Relaxed structures from a DFT study of HfBr adsorbed on Si-terminated HfSi(210) (axes b < c < a)

They can include metastable forms and reference structures, such as a clean host or a free molecule. Learned potentials proposed many of the starting structures, and made any amorphous part.

A slab (BrHf25Si24), relaxed in rev-vdW-DF2 with the first 20 atoms held:
50
Lattice="11.48 0 0 -4.7718 9.3161 0 0 0 22.5" pbc="T T F"
Si 0.788 1.233 6
Si 4.815 4.577 6
Si -1.598 5.891 6
Si 2.429 9.235 6
Hf 9.566 1.217 6.156
Hf 3.223 2.393 6.156
Hf 7.18 5.875 6.156
Hf 0.837 7.051 6.156
Hf 6.514 2.595 6.669
Hf 0.172 3.771 6.669
Hf 4.129 7.253 6.669
Hf -2.214 8.428 6.669
Si 4.923 0.411 6.825
Si 8.95 3.754 6.825
Si 2.537 5.069 6.825
Si 6.564 8.412 6.825
Si 2.329 3.303 8.543
Si 7.395 4.618 8.543
Si -0.057 7.961 8.543
Si 5.009 9.276 8.543
Hf 4.686 4.643 8.692
Hf 0.741 1.106 8.764
Hf -1.653 5.758 8.771
Hf 2.306 9.247 8.753
Hf 4.019 1.309 9.218
Hf 1.643 5.998 9.24
Hf 6.795 7.146 9.249
Si 6.474 2.494 9.314
Hf 9.201 2.485 9.259
Si 0.084 3.76 9.355
Si 4.073 7.179 9.397
Si -2.312 8.405 9.357
Si 4.891 3.296 10.959
Hf 2.243 3.343 11.216
Hf 7.297 4.487 11.241
Hf -0.155 7.988 11.195
Hf 4.987 9.199 11.201
Si -0.137 2.072 11.35
Si -2.556 6.71 11.364
Si 2.563 7.988 11.379
Hf 1.595 0.063 11.64
Hf -0.788 4.734 11.643
Hf 6.722 1.297 11.657
Hf 4.37 5.823 11.671
Si 6.64 7.226 12.046
Si 4.007 1.212 12.123
Si 9.062 2.535 12.079
Si 1.599 5.857 12.057
Hf 5.205 3.349 13.493
Br 5.823 3.835 15.859

A slab (BrHf25Si24), relaxed in rev-vdW-DF2 with the first 20 atoms held:
50
Lattice="11.48 0 0 -4.7718 9.3161 0 0 0 22.5" pbc="T T F"
Si 0.788 1.233 6
Si 4.815 4.577 6
Si -1.598 5.891 6
Si 2.429 9.235 6
Hf 9.566 1.217 6.156
Hf 3.223 2.393 6.156
Hf 7.18 5.875 6.156
Hf 0.837 7.051 6.156
Hf 6.514 2.595 6.669
Hf 0.172 3.771 6.669
Hf 4.129 7.253 6.669
Hf -2.214 8.428 6.669
Si 4.923 0.411 6.825
Si 8.95 3.754 6.825
Si 2.537 5.069 6.825
Si 6.564 8.412 6.825
Si 2.329 3.303 8.543
Si 7.395 4.618 8.543
Si -0.057 7.961 8.543
Si 5.009 9.276 8.543
Hf 4.686 4.654 8.704
Hf 0.739 1.109 8.764
Hf -1.655 5.756 8.767
Hf 2.305 9.244 8.756
Hf 4.016 1.31 9.222
Hf 1.645 5.995 9.234
Hf 6.787 7.147 9.248
Si 6.473 2.497 9.302
Hf 9.204 2.482 9.259
Si 0.082 3.756 9.351
Si 4.065 7.184 9.411
Si -2.315 8.405 9.357
Si 4.884 3.304 10.955
Hf 2.232 3.332 11.209
Hf 7.297 4.486 11.244
Hf -0.154 7.985 11.193
Hf 4.983 9.198 11.202
Si -0.142 2.07 11.351
Si -2.553 6.711 11.354
Si 2.564 7.977 11.384
Hf 1.598 0.067 11.635
Hf 6.719 1.28 11.619
Hf -0.8 4.726 11.634
Hf 4.376 5.823 11.746
Si 1.573 5.854 12.028
Si 6.655 7.234 12.042
Si 9.047 2.529 12.091
Si 4.014 1.207 12.162
Hf 5.285 3.325 13.426
Br 4.323 5.41 14.619

A slab (BrHf25Si24), relaxed in rev-vdW-DF2 with the first 20 atoms held:
50
Lattice="11.48 0 0 -4.7718 9.3161 0 0 0 22.5" pbc="T T F"
Si 0.788 1.233 6
Si 4.815 4.577 6
Si -1.598 5.891 6
Si 2.429 9.235 6
Hf 9.566 1.217 6.156
Hf 3.223 2.393 6.156
Hf 7.18 5.875 6.156
Hf 0.837 7.051 6.156
Hf 6.514 2.595 6.669
Hf 0.172 3.771 6.669
Hf 4.129 7.253 6.669
Hf -2.214 8.428 6.669
Si 4.923 0.411 6.825
Si 8.95 3.754 6.825
Si 2.537 5.069 6.825
Si 6.564 8.412 6.825
Si 2.329 3.303 8.543
Si 7.395 4.618 8.543
Si -0.057 7.961 8.543
Si 5.009 9.276 8.543
Hf 4.688 4.644 8.696
Hf 2.309 9.24 8.747
Hf 0.74 1.106 8.76
Hf -1.653 5.759 8.767
Hf 4.021 1.312 9.216
Hf 1.64 5.999 9.242
Si 6.479 2.483 9.333
Hf 9.195 2.483 9.255
Si 0.08 3.763 9.349
Hf 6.794 7.146 9.25
Si 4.072 7.179 9.397
Si -2.314 8.406 9.353
Si 4.884 3.302 10.959
Hf 2.238 3.349 11.212
Hf -0.156 7.993 11.194
Hf 4.987 9.199 11.199
Si -0.132 2.077 11.341
Hf 7.29 4.488 11.252
Si -2.556 6.713 11.363
Si 2.561 7.986 11.381
Hf 1.577 0.058 11.63
Hf -0.787 4.74 11.632
Hf 6.726 1.291 11.734
Hf 4.369 5.825 11.664
Si 9.079 2.558 12.05
Si 6.636 7.222 12.049
Si 3.971 1.216 12.088
Si 1.603 5.859 12.065
Hf 5.241 3.257 13.45
Br 6.652 1.477 14.69

A slab (BrHf25Si24), relaxed in rev-vdW-DF2 with the first 20 atoms held:
50
Lattice="11.48 0 0 -4.7718 9.3161 0 0 0 22.5" pbc="T T F"
Si 0.788 1.233 6
Si 4.815 4.577 6
Si -1.598 5.891 6
Si 2.429 9.235 6
Hf 9.566 1.217 6.156
Hf 3.223 2.393 6.156
Hf 7.18 5.875 6.156
Hf 0.837 7.051 6.156
Hf 6.514 2.595 6.669
Hf 0.172 3.771 6.669
Hf 4.129 7.253 6.669
Hf -2.214 8.428 6.669
Si 4.923 0.411 6.825
Si 8.95 3.754 6.825
Si 2.537 5.069 6.825
Si 6.564 8.412 6.825
Si 2.329 3.303 8.543
Si 7.395 4.618 8.543
Si -0.057 7.961 8.543
Si 5.009 9.276 8.543
Hf -1.622 5.747 8.699
Hf 0.718 1.131 8.751
Hf 4.684 4.612 8.757
Hf 2.293 9.27 8.762
Hf 9.181 2.479 9.245
Hf 1.646 5.995 9.246
Hf 6.77 7.157 9.22
Hf 4.038 1.352 9.251
Si -2.323 8.464 9.33
Si 6.458 2.526 9.351
Si 0.079 3.768 9.395
Si 4.054 7.181 9.357
Si -2.589 6.695 10.959
Hf 2.255 3.33 11.194
Hf 7.385 4.515 11.22
Hf -0.22 7.947 11.25
Hf 4.983 9.175 11.199
Si 4.965 3.33 11.342
Si -0.142 2.069 11.381
Si 2.54 7.973 11.363
Hf 6.749 1.248 11.624
Hf 4.33 5.899 11.622
Hf 1.629 0.043 11.738
Hf -0.845 4.796 11.673
Si 4.031 1.212 12.049
Si 1.618 5.824 12.048
Si 9.052 2.532 12.066
Si 6.667 7.167 12.084
Hf -2.418 7 13.451
Br -3.04 9.19 14.687
